Relaxed point defects in YNbO4 (C2/c)

Each is one defect in a periodic cell, named by the atoms that it adds and removes. Nearby atoms may have rearranged, and its site needn't be the most stable one. Unless it was free, the lattice is the bulk crystal's, which may come from another functional.

One O vacancy (Nb12O47Y12), relaxed in HSE06:
71
Lattice="3.8475 -5.4873 7.5939 3.8475 5.4873 7.5939 0.9832 0 22.7884" pbc="T T T"
Nb 1.003 -1.166 2.875
O 1.231 -0.366 4.595
O 2.587 3.175 6.357
O 2.861 0.33 6.821
O 3.272 -2.275 7.071
Y 3.011 -4.073 8.568
Nb 3.015 1.137 8.552
O 1.152 -0.368 8.741
O 2.734 -2.315 10.158
O 3.305 0.326 10.261
Y 4.837 -1.445 10.483
Nb 1.323 -1.176 10.471
O 3.442 3.181 10.807
O 4.593 -3.2 12.029
O 1.547 -0.36 12.189
Y 3.176 1.404 12.362
O 4.815 -0.373 12.549
O 5.288 2.278 12.708
O 2.92 3.187 13.915
O 6.903 0.351 14.081
Nb 5.017 -1.177 14.274
Y 5.028 4.057 14.265
O 3.13 0.353 14.443
O 3.599 -2.299 14.61
O 4.755 2.285 15.829
O 5.223 -0.365 15.992
Y 3.345 -4.079 16.166
Nb 3.347 1.149 16.17
O 1.466 -0.351 16.345
O 5.433 -3.22 16.527
O 3.073 -2.298 17.724
O 3.551 0.35 17.896
Y 5.179 -1.433 18.071
Nb 1.659 -1.175 18.062
O 6.819 0.344 18.249
O 3.758 3.191 18.414
O 4.905 -3.218 19.632
O 1.85 -0.362 19.781
Nb 7.02 1.162 19.965
Y 3.49 1.422 19.979
O 5.131 -0.362 20.147
O 5.602 2.283 20.315
O 3.24 3.2 21.548
O 7.246 0.349 21.679
Nb 5.356 -1.172 21.86
Y 5.325 4.062 21.869
O 3.443 0.356 22.043
O 3.935 -2.291 22.21
O 5.086 2.293 23.428
O 5.561 -0.357 23.576
Y 3.712 -4.057 23.759
Nb 3.663 1.174 23.754
O 1.762 -0.37 23.938
O 5.791 -3.189 24.099
O 3.403 -2.288 25.307
O 3.869 0.359 25.467
Y 5.505 -1.408 25.66
O 7.162 0.349 25.821
O 4.092 3.185 26.003
O 5.226 -3.217 27.194
Y 3.845 1.408 27.549
Nb 7.326 1.142 27.563
O 5.484 -0.315 27.691
O 5.943 2.312 27.897
O 7.505 0.348 29.313
Nb 5.65 -1.143 29.444
Y 5.675 4.065 29.457
O 5.447 2.208 31.003
O 6.098 -3.179 31.703
O 7.431 0.335 33.398
Nb 7.669 1.135 35.136

One O vacancy (Nb10O39Y10, charge +2), loosely relaxed in r2SCAN:
59
Lattice="7.2409 5.4921 3.7762 7.2409 -5.4921 3.7762 3.2284 5.4921 -7.6012" pbc="T T T"
O 4.01 5.151 -6.48
O 5.678 3.191 -5.063
O 6.07 5.849 -4.891
Y 7.763 4.113 -4.714
Nb 4.221 4.33 -4.734
O 2.767 3.162 -4.482
O 7.524 2.342 -3.195
O 11.162 7.77 -3.239
Nb 6.071 1.185 -2.935
Y 9.629 1.43 -2.878
Nb 9.608 6.78 -2.947
O 7.702 5.192 -2.701
O 4.656 2.349 -2.564
O 11.731 2.412 -2.566
O 8.111 7.839 -2.537
O 10.098 5.801 -1.399
O 9.366 3.166 -1.305
O 6.253 0.358 -1.188
Y 7.914 -1.379 -1.119
Nb 15.001 4.242 -1.029
Nb 7.911 4.289 -1.001
Y 4.371 4.049 -0.919
O 13.018 5.809 -0.889
O 2.524 0.337 -0.763
O 9.577 0.384 -0.814
Y 11.444 3.971 -0.833
O 13.54 3.146 -0.616
O 6.461 3.184 -0.598
O 15.212 5.177 0.649
O 11.169 2.287 0.679
O 4.147 2.37 0.702
O 8.248 5.232 0.654
O 7.71 -2.957 0.834
O 4.626 -0.31 0.829
O 11.56 -0.336 0.844
O 7.826 -0.336 0.88
Y 6.237 1.425 0.917
Y 9.855 6.897 0.874
Nb 9.729 1.105 0.969
Nb 2.683 1.213 0.963
Y 13.277 1.406 0.958
O 11.397 5.141 1.096
O 8.341 2.317 1.261
Nb 8.06 -1.426 2.408
O 9.619 -2.452 2.477
O 13.079 3.164 2.542
O 6.014 3.095 2.594
O 9.591 0.147 2.796
Y 8.136 4.074 2.815
Nb 11.651 4.348 2.861
O 6.426 0.247 3.028
O 13.272 0.386 3.029
O 6.644 -2.309 3.238
O 10.229 3.152 3.17
Nb 13.504 1.23 4.737
Y 10.018 1.502 4.752
O 11.578 -0.319 4.885
O 12.065 2.358 5.109
O 13.759 0.325 6.393

One O vacancy (Nb10O39Y10), loosely relaxed in r2SCAN:
59
Lattice="7.2409 5.4921 3.7762 7.2409 -5.4921 3.7762 3.2284 5.4921 -7.6012" pbc="T T T"
O 4.027 5.146 -6.5
O 5.684 3.185 -5.091
O 6.112 5.848 -4.916
Y 7.781 4.086 -4.758
Nb 4.229 4.324 -4.751
O 2.794 3.156 -4.456
O 7.511 2.313 -3.214
O 11.125 7.746 -3.225
Nb 6.058 1.176 -2.893
Y 9.619 1.42 -2.886
Nb 9.637 6.676 -2.896
O 7.723 5.15 -2.713
O 11.715 2.358 -2.553
O 4.632 2.336 -2.536
O 8.148 7.799 -2.525
O 9.355 3.155 -1.311
O 6.283 0.344 -1.151
O 9.916 5.826 -1.177
Y 7.935 -1.417 -0.981
Y 11.439 4.055 -0.967
Nb 7.916 4.301 -0.979
Nb 15.013 4.271 -0.995
Y 4.356 4.071 -0.942
O 13.054 5.827 -0.859
O 9.589 0.339 -0.835
O 2.498 0.358 -0.786
O 6.021 5.833 -0.799
O 13.548 3.159 -0.651
O 6.469 3.166 -0.635
O 4.153 2.347 0.649
O 11.194 2.313 0.586
O 15.211 5.143 0.716
O 8.172 5.156 0.743
O 4.609 -0.327 0.786
O 11.641 -0.342 0.783
Nb 2.692 1.207 0.947
Nb 9.748 1.15 0.935
Y 6.259 1.413 0.918
Y 13.303 1.417 0.927
Y 9.784 6.929 0.923
O 7.907 -0.309 1.052
O 11.411 5.151 1.08
O 8.339 2.349 1.26
O 9.537 -2.314 2.517
O 6.011 3.138 2.543
O 13.07 3.167 2.483
O 9.918 0.347 2.719
Nb 8.067 -1.148 2.842
Y 8.108 4.077 2.817
Nb 11.64 4.326 2.824
O 6.251 0.329 2.966
O 6.63 -2.304 3.213
O 10.197 3.18 3.164
O 14.936 2.327 4.358
Nb 13.498 1.187 4.709
Y 9.988 1.443 4.728
O 11.596 -0.334 4.892
O 12.058 2.345 5.054
O 13.725 0.34 6.435

One O vacancy (Nb10O39Y10, charge -2), loosely relaxed in r2SCAN:
59
Lattice="7.2409 5.4921 3.7762 7.2409 -5.4921 3.7762 3.2284 5.4921 -7.6012" pbc="T T T"
O 4.067 5.126 -6.524
O 5.687 3.181 -5.083
O 6.106 5.845 -4.903
Y 7.802 4.079 -4.769
Nb 4.225 4.342 -4.739
O 2.803 3.135 -4.465
O 11.154 7.717 -3.264
O 7.517 2.292 -3.233
Nb 6.055 1.174 -2.896
Y 9.644 1.415 -2.876
Nb 9.669 6.629 -2.908
O 7.705 5.135 -2.739
O 11.736 2.342 -2.552
O 4.629 2.333 -2.522
O 8.12 7.746 -2.481
O 9.336 3.143 -1.345
O 6.285 0.349 -1.151
O 9.863 5.806 -1.125
Y 7.95 -1.435 -0.971
Y 11.419 4.05 -0.995
Nb 7.929 4.334 -0.987
Nb 15.021 4.276 -0.978
O 9.664 0.3 -0.861
Y 4.303 4.053 -0.928
O 13.072 5.813 -0.86
O 2.5 0.346 -0.821
O 6.019 5.845 -0.805
O 6.474 3.191 -0.637
O 13.549 3.169 -0.646
O 11.174 2.31 0.545
O 4.161 2.344 0.64
O 15.211 5.132 0.745
O 11.651 -0.35 0.803
O 4.586 -0.324 0.773
O 8.115 5.176 0.771
Nb 2.703 1.168 0.934
Y 6.28 1.434 0.899
Y 13.294 1.43 0.927
Y 9.757 6.957 0.934
O 7.945 -0.256 1.025
Nb 9.729 1.106 0.957
O 11.418 5.158 1.058
O 8.34 2.371 1.269
O 9.502 -2.288 2.442
O 6.013 3.133 2.548
O 13.068 3.184 2.469
O 9.976 0.365 2.761
Y 8.111 4.061 2.813
Nb 11.631 4.338 2.804
Nb 8.02 -1.063 2.925
O 6.217 0.33 2.889
O 10.202 3.182 3.172
O 6.635 -2.32 3.259
O 14.91 2.334 4.347
Nb 13.495 1.165 4.716
Y 9.995 1.437 4.741
O 11.627 -0.337 4.905
O 12.063 2.345 5.065
O 13.709 0.33 6.468

One O vacancy (Nb10O39Y10, charge -1, atomic moments summing to 0.9 μB), loosely relaxed in r2SCAN:
59
Lattice="7.2409 5.4921 3.7762 7.2409 -5.4921 3.7762 3.2284 5.4921 -7.6012" pbc="T T T"
O 4.054 5.135 -6.514
O 5.689 3.185 -5.085
O 6.113 5.848 -4.913
Y 7.807 4.082 -4.761
Nb 4.23 4.333 -4.748
O 2.803 3.148 -4.468
O 7.511 2.302 -3.217
O 11.144 7.731 -3.248
Nb 6.055 1.178 -2.891
Y 9.63 1.419 -2.883
Nb 9.659 6.65 -2.91
O 7.709 5.137 -2.721
O 4.629 2.335 -2.531
O 11.727 2.345 -2.545
O 8.128 7.765 -2.502
O 9.339 3.153 -1.318
O 6.285 0.345 -1.153
O 9.883 5.825 -1.144
Y 7.947 -1.421 -0.975
Y 11.422 4.064 -0.988
Nb 7.913 4.317 -0.981
Nb 15.016 4.267 -0.985
O 9.642 0.318 -0.855
Y 4.31 4.06 -0.934
O 13.063 5.824 -0.853
O 2.5 0.351 -0.8
O 6.015 5.84 -0.797
O 6.463 3.181 -0.638
O 13.544 3.167 -0.646
O 4.156 2.345 0.65
O 11.181 2.313 0.561
O 15.217 5.135 0.726
O 4.596 -0.324 0.775
O 11.649 -0.35 0.789
O 8.145 5.168 0.756
Nb 9.734 1.127 0.946
Nb 2.697 1.192 0.94
Y 6.278 1.419 0.906
Y 13.296 1.421 0.927
Y 9.766 6.949 0.933
O 7.947 -0.264 1.032
O 11.411 5.155 1.072
O 8.34 2.369 1.265
O 9.516 -2.306 2.458
O 6.013 3.135 2.548
O 13.067 3.176 2.477
O 9.968 0.367 2.737
Y 8.111 4.07 2.814
Nb 11.634 4.331 2.812
Nb 8.038 -1.087 2.908
O 6.216 0.338 2.916
O 10.201 3.181 3.169
O 6.627 -2.32 3.261
O 14.917 2.335 4.349
Nb 13.496 1.178 4.715
Y 9.988 1.433 4.736
O 11.612 -0.336 4.905
O 12.059 2.343 5.059
O 13.723 0.336 6.449

One O vacancy (Nb10O39Y10, charge +1, atomic moments summing to 0.7 μB), loosely relaxed in r2SCAN:
59
Lattice="7.2409 5.4921 3.7762 7.2409 -5.4921 3.7762 3.2284 5.4921 -7.6012" pbc="T T T"
O 4.034 5.116 -6.505
O 5.714 3.146 -5.036
O 6.133 5.835 -4.932
Y 7.788 4.086 -4.755
Nb 4.252 4.288 -4.765
O 2.793 3.15 -4.44
O 11.085 7.812 -3.197
Y 9.653 1.331 -2.976
O 7.626 2.385 -3.019
O 11.562 5.149 -3.044
Nb 9.642 6.663 -2.858
Nb 6.113 1.245 -2.839
O 7.684 5.117 -2.663
O 11.663 2.329 -2.491
O 4.638 2.352 -2.53
O 8.187 7.787 -2.516
O 9.817 5.688 -1.156
O 6.3 0.361 -1.138
Y 7.932 -1.404 -0.985
Y 4.364 4.099 -0.967
Y 11.588 4.142 -0.969
Nb 7.916 4.271 -0.959
Nb 15.062 4.3 -1.012
O 9.545 0.395 -0.859
O 2.468 0.36 -0.791
O 13.145 5.876 -0.793
O 13.604 3.17 -0.65
O 6.439 3.178 -0.622
O 11.184 2.37 0.483
O 4.122 2.344 0.626
O 11.646 -0.315 0.73
O 15.249 5.144 0.726
O 8.099 5.181 0.729
O 4.604 -0.331 0.772
Nb 2.674 1.21 0.95
Nb 9.783 1.184 0.891
Y 6.228 1.422 0.929
Y 13.31 1.428 0.896
Y 9.783 6.906 0.914
O 7.883 -0.305 1.092
O 8.366 2.419 1.075
O 11.418 5.178 1.083
O 9.53 -2.336 2.498
O 6.033 3.145 2.494
O 13.068 3.18 2.459
O 9.974 0.364 2.641
Nb 8.098 -1.176 2.819
Y 8.111 4.066 2.793
Nb 11.628 4.326 2.814
O 6.17 0.349 3.017
O 13.195 0.398 2.962
O 10.188 3.158 3.12
O 6.652 -2.325 3.174
O 14.931 2.359 4.372
Nb 13.482 1.215 4.675
Y 9.959 1.429 4.709
O 11.556 -0.343 4.877
O 12.036 2.346 5.068
O 13.688 0.319 6.409
